Relaxed structures: Pm-3m Mg3NF3(100) on P21/c As2Se3(010)

3 cells of Mg3NF3(100) on 1 of As2Se3(010), with [010] along [100]; the film is strained by +3.0% and −3.4% in the plane and +0.4% along its normal. The learned potential PET-MAD placed the film on the substrate, for up to three pairs of terminations. DFT then relaxed up to 6 Å on each side of the interface, with the rest of the substrate held and the rest of the film rigid, and the same atoms of each slab alone.

The interface (20 As, 45 F, 45 Mg, 15 N and 30 Se atoms), relaxed in r2SCAN+rVV10:
155
Lattice="4.3063 0 0 -0.1093 12.1222 0 0 0 60.48" pbc="T T F"
Se 2.314 10.37 7.91
Se 2.379 4.961 8.065
As 3.853 12.05 8.759
As 3.94 3.297 8.901
Se 0.331 7.639 8.959
Se 2.532 1.573 9.898
As 1.745 9.346 9.993
As 1.745 6.024 10.112
Se 0.171 11.004 10.817
Se 0.216 4.325 10.994
Se 4.123 7.921 12.894
Se 4.177 1.185 13.179
As 2.615 6.195 13.741
As 2.608 2.859 13.96
Se 1.805 10.65 14.006
Se 4.013 4.589 14.967
As 0.4 8.92 15.013
As 0.517 0.134 15.231
Se 1.97 7.246 15.794
Se 2.025 1.86 16.079
Se 2.172 10.262 17.885
Se 2.227 4.877 18.17
As 3.68 11.988 18.732
As 3.797 3.203 18.951
Se 0.184 7.533 18.997
Se 2.391 1.472 19.957
As 1.589 9.264 20.004
As 1.582 5.927 20.222
Se 0.02 10.938 20.785
Se 0.074 4.201 21.07
Se 4.123 7.921 22.876
Se 4.177 1.185 23.161
As 2.615 6.195 23.723
As 2.608 2.859 23.942
Se 1.805 10.65 23.988
Se 4.013 4.589 24.948
As 0.4 8.92 24.995
As 0.517 0.134 25.213
Se 1.97 7.246 25.776
Se 2.025 1.86 26.061
Se 2.317 10.281 27.983
Se 2.353 4.894 28.124
As 3.92 3.204 28.84
As 3.825 12.025 28.768
Se 0.313 7.573 29.073
Se 2.563 1.512 29.996
As 1.72 9.269 30.105
As 1.742 5.934 30.214
Se 0.148 10.938 30.852
Se 0.179 4.267 30.959
F 3.154 7.582 33.363
Mg 1.045 3.516 33.541
Mg 0.997 7.583 33.504
Mg 0.968 11.649 33.509
F 3.088 11.619 33.538
N 1.042 1.52 33.645
Mg 3.201 1.521 33.641
F 3.158 3.546 33.589
N 1.018 5.566 33.586
Mg 3.17 5.556 33.609
N 0.982 9.601 33.566
Mg 3.134 9.611 33.591
Mg 1.046 1.516 35.711
F 3.2 1.516 35.733
F 1.029 3.56 35.71
Mg 1.014 5.566 35.702
F 3.167 5.594 35.685
F 0.997 7.587 35.667
Mg 0.979 9.604 35.693
F 3.133 9.578 35.672
F 0.958 11.602 35.704
N 1.05 1.521 37.813
Mg 3.203 1.521 37.812
Mg 1.032 3.542 37.799
F 3.185 3.548 37.805
N 1.014 5.567 37.804
Mg 3.168 5.564 37.81
Mg 0.997 7.584 37.801
F 3.15 7.584 37.8
N 0.979 9.599 37.8
Mg 3.132 9.602 37.806
Mg 0.96 11.623 37.798
F 3.113 11.617 37.805
Mg 1.052 1.522 39.91
F 3.205 1.522 39.91
F 1.033 3.542 39.91
Mg 1.015 5.563 39.91
F 3.168 5.563 39.91
F 0.997 7.583 39.91
Mg 0.979 9.604 39.91
F 3.132 9.604 39.91
F 0.96 11.624 39.91
N 1.052 1.522 42.009
Mg 3.205 1.522 42.009
Mg 1.033 3.542 42.009
F 3.186 3.542 42.009
N 1.015 5.563 42.009
Mg 3.168 5.563 42.009
Mg 0.997 7.583 42.009
F 3.15 7.583 42.009
N 0.979 9.604 42.009
Mg 3.132 9.604 42.009
Mg 0.96 11.624 42.009
F 3.114 11.624 42.009
Mg 1.052 1.522 44.108
F 3.205 1.522 44.108
F 1.033 3.542 44.108
Mg 1.015 5.563 44.108
F 3.168 5.563 44.108
F 0.997 7.583 44.108
Mg 0.979 9.604 44.108
F 3.132 9.604 44.108
F 0.96 11.624 44.108
N 1.052 1.522 46.207
Mg 3.205 1.522 46.207
Mg 1.033 3.542 46.207
F 3.186 3.542 46.207
N 1.015 5.563 46.207
Mg 3.168 5.563 46.207
Mg 0.997 7.583 46.207
F 3.15 7.583 46.207
N 0.979 9.604 46.207
Mg 3.132 9.604 46.207
Mg 0.96 11.624 46.207
F 3.114 11.624 46.207
Mg 1.052 1.521 48.307
F 3.201 1.522 48.304
F 1.028 3.541 48.308
Mg 1.016 5.562 48.307
F 3.164 5.563 48.304
F 0.991 7.582 48.308
Mg 0.979 9.602 48.307
F 3.128 9.604 48.304
F 0.955 11.623 48.308
N 1.048 1.52 50.401
Mg 3.2 1.519 50.422
Mg 1.023 3.54 50.431
F 3.184 3.54 50.382
N 1.011 5.56 50.401
Mg 3.163 5.56 50.422
Mg 0.987 7.581 50.431
F 3.148 7.581 50.382
N 0.975 9.601 50.401
Mg 3.127 9.601 50.422
Mg 0.951 11.622 50.431
F 3.111 11.622 50.382
Mg 1.048 1.519 52.458
F 3.2 1.519 52.482
Mg 1.011 5.56 52.458
F 3.163 5.56 52.482
Mg 0.975 9.601 52.458
F 3.127 9.6 52.482
F 1.025 3.541 52.572
F 0.988 7.582 52.572
F 0.952 11.623 52.572

The strained slab of Pm-3m Mg3NF3(100) alone (45 F, 45 Mg and 15 N atoms), relaxed in r2SCAN+rVV10:
105
Lattice="4.3063 0 0 -0.1093 12.1222 0 0 0 33.6" pbc="T T F"
F 3.191 3.541 7.201
F 3.154 7.582 7.2
F 3.118 11.623 7.2
Mg 1.038 3.541 7.367
Mg 1 7.582 7.366
Mg 0.965 11.622 7.365
N 1.056 1.52 7.462
Mg 3.209 1.521 7.486
N 1.019 5.561 7.463
Mg 3.172 5.561 7.486
N 0.983 9.602 7.463
Mg 3.136 9.602 7.486
Mg 1.056 1.521 9.557
F 3.209 1.519 9.552
F 1.038 3.541 9.552
Mg 1.02 5.562 9.557
F 3.173 5.561 9.552
F 1.001 7.582 9.552
Mg 0.983 9.602 9.557
F 3.136 9.604 9.551
F 0.965 11.623 9.552
N 1.057 1.521 11.664
Mg 3.21 1.521 11.672
Mg 1.039 3.542 11.658
F 3.192 3.542 11.658
N 1.02 5.562 11.664
Mg 3.174 5.562 11.672
Mg 1.002 7.582 11.658
F 3.156 7.582 11.659
N 0.984 9.603 11.664
Mg 3.137 9.603 11.672
Mg 0.966 11.623 11.658
F 3.119 11.623 11.657
Mg 1.058 1.522 13.769
F 3.211 1.522 13.769
F 1.04 3.542 13.769
Mg 1.022 5.563 13.769
F 3.175 5.563 13.769
F 1.003 7.583 13.769
Mg 0.985 9.604 13.769
F 3.138 9.604 13.769
F 0.967 11.624 13.769
N 1.058 1.522 15.868
Mg 3.211 1.522 15.868
Mg 1.04 3.542 15.868
F 3.193 3.542 15.868
N 1.022 5.563 15.868
Mg 3.175 5.563 15.868
Mg 1.003 7.583 15.868
F 3.157 7.583 15.868
N 0.985 9.604 15.868
Mg 3.138 9.604 15.868
Mg 0.967 11.624 15.868
F 3.12 11.624 15.868
Mg 1.058 1.522 17.967
F 3.211 1.522 17.967
F 1.04 3.542 17.967
Mg 1.022 5.563 17.967
F 3.175 5.563 17.967
F 1.003 7.583 17.967
Mg 0.985 9.604 17.967
F 3.138 9.604 17.967
F 0.967 11.624 17.967
N 1.058 1.522 20.066
Mg 3.211 1.522 20.066
Mg 1.04 3.542 20.066
F 3.193 3.542 20.066
N 1.022 5.563 20.066
Mg 3.175 5.563 20.066
Mg 1.003 7.583 20.066
F 3.157 7.583 20.066
N 0.985 9.604 20.066
Mg 3.138 9.604 20.066
Mg 0.967 11.624 20.066
F 3.12 11.624 20.066
Mg 1.059 1.521 22.166
F 3.207 1.522 22.163
F 1.034 3.541 22.167
Mg 1.022 5.561 22.166
F 3.171 5.563 22.163
F 0.998 7.582 22.167
Mg 0.986 9.602 22.166
F 3.135 9.604 22.163
F 0.962 11.622 22.167
F 3.191 3.54 24.241
F 3.154 7.581 24.241
F 3.118 11.622 24.241
N 1.054 1.52 24.261
Mg 3.206 1.519 24.281
Mg 1.03 3.54 24.29
N 1.018 5.56 24.261
Mg 3.17 5.56 24.281
Mg 0.993 7.581 24.29
N 0.982 9.601 24.261
Mg 3.134 9.601 24.281
Mg 0.957 11.621 24.29
Mg 1.054 1.519 26.317
F 3.207 1.519 26.342
Mg 1.018 5.56 26.317
F 3.17 5.559 26.342
Mg 0.981 9.601 26.317
F 3.134 9.6 26.342
F 1.031 3.541 26.431
F 0.995 7.582 26.431
F 0.958 11.623 26.431

The interface (20 As, 45 F, 45 Mg, 15 N and 30 Se atoms), relaxed in r2SCAN+rVV10:
155
Lattice="4.3063 0 0 -0.1093 12.1222 0 0 0 60.48" pbc="T T F"
Se 2.314 10.37 7.845
Se 2.379 4.961 8.001
As 3.853 12.05 8.695
As 3.94 3.297 8.837
Se 0.331 7.639 8.894
Se 2.532 1.573 9.834
As 1.745 9.346 9.928
As 1.745 6.024 10.047
Se 0.171 11.004 10.753
Se 0.216 4.325 10.929
Se 4.123 7.921 12.829
Se 4.177 1.185 13.114
As 2.615 6.195 13.677
As 2.608 2.859 13.895
Se 1.805 10.65 13.942
Se 4.013 4.589 14.902
As 0.4 8.92 14.948
As 0.517 0.134 15.167
Se 1.97 7.246 15.729
Se 2.025 1.86 16.014
Se 2.172 10.262 17.82
Se 2.227 4.877 18.105
As 3.68 11.988 18.668
As 3.797 3.203 18.886
Se 0.184 7.533 18.933
Se 2.391 1.472 19.893
As 1.589 9.264 19.939
As 1.582 5.927 20.158
Se 0.02 10.938 20.72
Se 0.074 4.201 21.005
Se 4.123 7.921 22.811
Se 4.177 1.185 23.096
As 2.615 6.195 23.659
As 2.608 2.859 23.877
Se 1.805 10.65 23.924
Se 4.013 4.589 24.884
As 0.4 8.92 24.93
As 0.517 0.134 25.149
Se 1.97 7.246 25.711
Se 2.025 1.86 25.996
Se 2.447 9.896 28.202
Se 2.493 5.09 28.327
As 4.003 3.232 28.631
As 3.909 11.8 28.594
Se 2.637 1.424 29.634
Se 0.454 7.473 30.1
As 1.954 9.375 30.529
As 1.987 5.595 30.639
Se 0.504 3.703 30.85
Se 0.413 11.23 30.786
F 4.185 1.48 33.42
F 4.186 5.534 33.387
F 2.018 7.542 33.399
F 4.151 9.551 33.38
F 2.039 3.534 33.48
Mg 4.115 3.489 33.519
Mg 4.165 7.542 33.471
F 1.97 11.552 33.468
Mg 4.06 11.596 33.509
Mg 4.202 1.481 35.546
Mg 4.172 5.525 35.535
Mg 2.004 7.543 35.523
N 4.156 7.543 35.537
Mg 4.136 9.561 35.532
Mg 1.951 11.581 35.543
F 2.044 1.482 35.571
Mg 2.02 3.505 35.551
N 4.176 3.505 35.565
F 2.015 5.529 35.561
F 1.98 9.558 35.558
N 4.107 11.58 35.56
F 4.168 5.527 37.648
F 1.999 7.544 37.643
Mg 4.153 7.544 37.648
F 4.133 9.56 37.647
F 4.201 1.481 37.652
F 2.027 3.506 37.656
Mg 4.179 3.505 37.658
F 1.956 11.58 37.653
Mg 4.108 11.581 37.655
F 2.049 1.482 39.755
Mg 4.202 1.482 39.755
Mg 2.031 3.502 39.755
N 4.184 3.502 39.755
F 2.013 5.523 39.755
Mg 4.166 5.523 39.755
Mg 1.994 7.543 39.755
N 4.147 7.543 39.755
F 1.976 9.563 39.755
Mg 4.129 9.563 39.755
Mg 1.958 11.584 39.755
N 4.111 11.584 39.755
F 4.202 1.482 41.854
F 2.031 3.502 41.854
Mg 4.184 3.502 41.854
F 4.166 5.523 41.854
F 1.994 7.543 41.854
Mg 4.147 7.543 41.854
F 4.129 9.563 41.854
F 1.958 11.584 41.854
Mg 4.111 11.584 41.854
F 2.049 1.482 43.954
Mg 4.202 1.482 43.954
Mg 2.031 3.502 43.954
N 4.184 3.502 43.954
F 2.013 5.523 43.954
Mg 4.166 5.523 43.954
Mg 1.994 7.543 43.954
N 4.147 7.543 43.954
F 1.976 9.563 43.954
Mg 4.129 9.563 43.954
Mg 1.958 11.584 43.954
N 4.111 11.584 43.954
F 4.202 1.482 46.053
F 2.031 3.502 46.053
Mg 4.184 3.502 46.053
F 4.166 5.523 46.053
F 1.994 7.543 46.053
Mg 4.147 7.543 46.053
F 4.129 9.563 46.053
F 1.958 11.584 46.053
Mg 4.111 11.584 46.053
F 2.047 1.482 48.148
F 2.011 5.523 48.148
F 1.974 9.563 48.148
Mg 4.202 1.481 48.165
Mg 2.029 3.501 48.153
N 4.184 3.502 48.15
Mg 4.165 5.522 48.165
Mg 1.993 7.542 48.153
N 4.147 7.542 48.15
Mg 4.129 9.563 48.165
Mg 1.956 11.583 48.153
N 4.111 11.583 48.15
F 4.197 1.48 50.253
F 2.026 3.498 50.258
Mg 4.179 3.5 50.265
F 4.16 5.521 50.253
F 1.99 7.538 50.258
Mg 4.142 7.541 50.265
F 4.124 9.562 50.253
F 1.954 11.579 50.258
Mg 4.106 11.582 50.265
Mg 2.025 3.499 52.342
Mg 1.988 7.54 52.342
Mg 1.952 11.58 52.342
N 4.177 3.499 52.358
N 4.141 7.54 52.358
N 4.104 11.581 52.358
Mg 4.196 1.479 52.475
Mg 4.16 5.519 52.475
Mg 4.124 9.56 52.475
F 2.046 1.479 52.645
F 2.009 5.52 52.645
F 1.973 9.56 52.645

The strained slab of Pm-3m Mg3NF3(100) alone (45 F, 45 Mg and 15 N atoms), relaxed in r2SCAN+rVV10:
105
Lattice="4.3063 0 0 -0.1093 12.1222 0 0 0 33.6" pbc="T T F"
F 4.214 1.487 7.149
F 4.177 5.527 7.149
F 4.141 9.568 7.15
F 2.042 3.508 7.238
F 2.007 7.549 7.238
F 1.971 11.59 7.238
Mg 4.201 3.507 7.295
Mg 4.161 7.548 7.295
Mg 4.124 11.589 7.295
F 2.062 1.487 9.35
Mg 4.215 1.487 9.324
Mg 2.044 3.507 9.318
N 4.197 3.507 9.338
F 2.026 5.528 9.349
Mg 4.178 5.528 9.323
Mg 2.007 7.548 9.318
N 4.16 7.548 9.337
F 1.989 9.568 9.347
Mg 4.142 9.569 9.323
Mg 1.971 11.589 9.318
N 4.124 11.589 9.338
F 4.216 1.487 11.43
F 2.045 3.508 11.432
Mg 4.198 3.508 11.437
F 4.179 5.528 11.429
F 2.009 7.548 11.432
Mg 4.162 7.549 11.437
F 4.143 9.569 11.43
F 1.972 11.591 11.432
Mg 4.125 11.589 11.437
F 2.065 1.488 13.537
Mg 4.218 1.488 13.537
Mg 2.046 3.509 13.537
N 4.2 3.509 13.537
F 2.028 5.529 13.537
Mg 4.181 5.529 13.537
Mg 2.01 7.549 13.537
N 4.163 7.549 13.537
F 1.992 9.57 13.537
Mg 4.145 9.57 13.537
Mg 1.974 11.59 13.537
N 4.127 11.59 13.537
F 4.218 1.488 15.636
F 2.046 3.509 15.636
Mg 4.2 3.509 15.636
F 4.181 5.529 15.636
F 2.01 7.549 15.636
Mg 4.163 7.549 15.636
F 4.145 9.57 15.636
F 1.974 11.59 15.636
Mg 4.127 11.59 15.636
F 2.065 1.488 17.735
Mg 4.218 1.488 17.735
Mg 2.046 3.509 17.735
N 4.2 3.509 17.735
F 2.028 5.529 17.735
Mg 4.181 5.529 17.735
Mg 2.01 7.549 17.735
N 4.163 7.549 17.735
F 1.992 9.57 17.735
Mg 4.145 9.57 17.735
Mg 1.974 11.59 17.735
N 4.127 11.59 17.735
F 4.218 1.488 19.834
F 2.046 3.509 19.834
Mg 4.2 3.509 19.834
F 4.181 5.529 19.834
F 2.01 7.549 19.834
Mg 4.163 7.549 19.834
F 4.145 9.57 19.834
F 1.974 11.59 19.834
Mg 4.127 11.59 19.834
F 2.063 1.488 21.929
Mg 4.217 1.488 21.947
Mg 2.045 3.508 21.935
N 4.199 3.508 21.932
F 2.027 5.529 21.929
Mg 4.181 5.528 21.947
Mg 2.009 7.548 21.935
N 4.163 7.548 21.932
F 1.99 9.57 21.929
Mg 4.144 9.569 21.947
Mg 1.972 11.589 21.935
N 4.126 11.589 21.932
F 4.213 1.486 24.035
F 2.042 3.504 24.04
Mg 4.194 3.506 24.047
F 4.176 5.527 24.035
F 2.006 7.545 24.04
Mg 4.158 7.547 24.047
F 4.14 9.568 24.035
F 1.969 11.586 24.04
Mg 4.121 11.588 24.047
Mg 2.04 3.505 26.124
N 4.193 3.505 26.14
Mg 2.004 7.546 26.124
N 4.156 7.546 26.14
Mg 1.967 11.587 26.124
N 4.12 11.587 26.14
Mg 4.212 1.485 26.256
Mg 4.176 5.526 26.256
Mg 4.139 9.566 26.256
F 2.061 1.485 26.427
F 2.025 5.526 26.427
F 1.988 9.567 26.427
